Relaxed structures: TiAl(101) on Ti-ended Ti2SC(0001) (211 MAX structure)

The metal film is strained to fit the substrate, and the learned potential PET-MAD placed it. DFT then relaxed the substrate's upper half and the film's two nearest planes, with the rest of the film rigid.

The substrate's slab alone (22 C, 22 S and 44 Ti atoms), relaxed in r2SCAN+rVV10:
88
Lattice="-4.7932 2.7673 0 -6.3909 -16.604 0 0 0 29.8758" pbc="T T F"
S -9.587 -12.914 5.5
S -6.391 -12.914 5.5
S -7.989 -10.147 5.5
S -4.793 -10.147 5.5
S -6.391 -7.379 5.5
S -3.196 -7.38 5.5
S -4.793 -4.612 5.5
S -6.391 -1.845 5.5
S -3.196 -1.845 5.5
S -4.793 0.923 5.5
S -1.598 0.923 5.5
Ti -6.392 -14.759 7.004
Ti -7.99 -11.992 7.004
Ti -4.794 -11.992 7.004
Ti -6.392 -9.224 7.004
Ti -7.99 -6.457 7.004
Ti -4.794 -6.457 7.004
Ti -6.392 -3.69 7.004
Ti -3.196 -3.69 7.004
Ti -4.794 -0.922 7.004
Ti -1.599 -0.922 7.004
Ti -3.196 1.845 7.004
C -7.989 -13.836 8.258
C -9.587 -11.069 8.258
C -6.391 -11.069 8.258
C -7.989 -8.302 8.258
C -4.793 -8.302 8.258
C -6.391 -5.534 8.258
C -3.196 -5.535 8.258
C -4.793 -2.767 8.258
C -1.598 -2.767 8.258
C -3.196 0 8.258
C 0 0 8.258
Ti -9.586 -12.914 9.351
Ti -6.391 -12.914 9.351
Ti -7.989 -10.147 9.351
Ti -4.793 -10.147 9.351
Ti -6.391 -7.379 9.351
Ti -3.195 -7.38 9.351
Ti -4.793 -4.612 9.351
Ti -6.391 -1.845 9.351
Ti -3.195 -1.845 9.351
Ti -4.793 0.923 9.351
Ti -1.598 0.923 9.351
S -6.391 -14.759 11.041
S -7.989 -11.992 11.041
S -4.793 -11.992 11.041
S -6.391 -9.224 11.041
S -7.989 -6.457 11.041
S -4.793 -6.457 11.041
S -6.391 -3.69 11.041
S -3.195 -3.69 11.041
S -4.793 -0.922 11.041
S -1.598 -0.922 11.041
S -3.195 1.845 11.041
Ti -9.586 -12.914 12.718
Ti -6.391 -12.914 12.718
Ti -7.988 -10.147 12.718
Ti -4.793 -10.147 12.718
Ti -6.391 -7.38 12.718
Ti -3.195 -7.38 12.718
Ti -4.793 -4.612 12.718
Ti -6.391 -1.845 12.718
Ti -3.195 -1.845 12.718
Ti -4.793 0.922 12.718
Ti -1.598 0.922 12.718
C -7.989 -13.837 13.901
C -9.586 -11.07 13.901
C -6.391 -11.07 13.901
C -7.989 -8.302 13.901
C -4.793 -8.302 13.901
C -6.391 -5.535 13.901
C -3.195 -5.535 13.901
C -4.793 -2.768 13.901
C -1.598 -2.768 13.901
C -3.195 0 13.901
C 0 0 13.901
Ti -6.391 -14.759 14.904
Ti -7.989 -11.992 14.904
Ti -4.794 -11.992 14.904
Ti -6.391 -9.225 14.904
Ti -7.989 -6.457 14.904
Ti -4.794 -6.457 14.904
Ti -6.391 -3.69 14.904
Ti -3.196 -3.69 14.904
Ti -4.794 -0.923 14.904
Ti -1.598 -0.923 14.904
Ti -3.196 1.845 14.904

The strained film alone (28 Al and 28 Ti atoms), relaxed in r2SCAN+rVV10:
56
Lattice="-4.7932 2.7673 0 -6.3909 -16.604 0 0 0 29.8758" pbc="T T F"
Al -8.172 -13.809 17.065
Al -7.943 -11.041 17.065
Al -7.715 -8.274 17.065
Al -7.487 -5.507 17.065
Al -2.465 -5.507 17.065
Al -2.237 -2.74 17.065
Al -2.009 0.028 17.065
Ti -10.538 -12.383 17.174
Ti -5.517 -12.383 17.174
Ti -5.288 -9.616 17.174
Ti -5.06 -6.848 17.174
Ti -4.832 -4.081 17.174
Ti -4.604 -1.314 17.174
Ti -4.375 1.454 17.174
Ti -7.328 -15.289 19.436
Al -9.723 -13.89 19.412
Ti -7.1 -12.522 19.436
Al -9.495 -11.123 19.412
Al -4.474 -11.123 19.412
Ti -6.871 -9.754 19.436
Al -4.245 -8.356 19.412
Ti -6.643 -6.987 19.436
Al -4.017 -5.588 19.412
Ti -6.415 -4.22 19.436
Al -3.789 -2.821 19.412
Ti -6.187 -1.452 19.436
Ti -1.165 -1.452 19.436
Al -3.561 -0.054 19.412
Al -6.318 -13.998 21.724
Ti -8.715 -12.614 21.724
Al -6.09 -11.23 21.724
Ti -8.487 -9.847 21.724
Al -5.862 -8.463 21.724
Ti -8.258 -7.079 21.724
Ti -3.237 -7.079 21.724
Al -5.633 -5.696 21.724
Ti -3.009 -4.312 21.724
Al -5.405 -2.928 21.724
Ti -2.781 -1.545 21.724
Al -5.177 -0.161 21.724
Al -0.156 -0.161 21.724
Ti -2.552 1.223 21.724
Al -7.943 -13.998 24.032
Ti -10.34 -12.614 24.032
Ti -5.319 -12.614 24.032
Al -7.715 -11.23 24.032
Ti -5.09 -9.847 24.032
Al -7.487 -8.463 24.032
Ti -4.862 -7.079 24.032
Al -7.259 -5.696 24.032
Al -2.237 -5.696 24.032
Ti -4.634 -4.312 24.032
Al -2.009 -2.928 24.032
Ti -4.405 -1.545 24.032
Al -1.781 -0.161 24.032
Ti -4.177 1.223 24.032
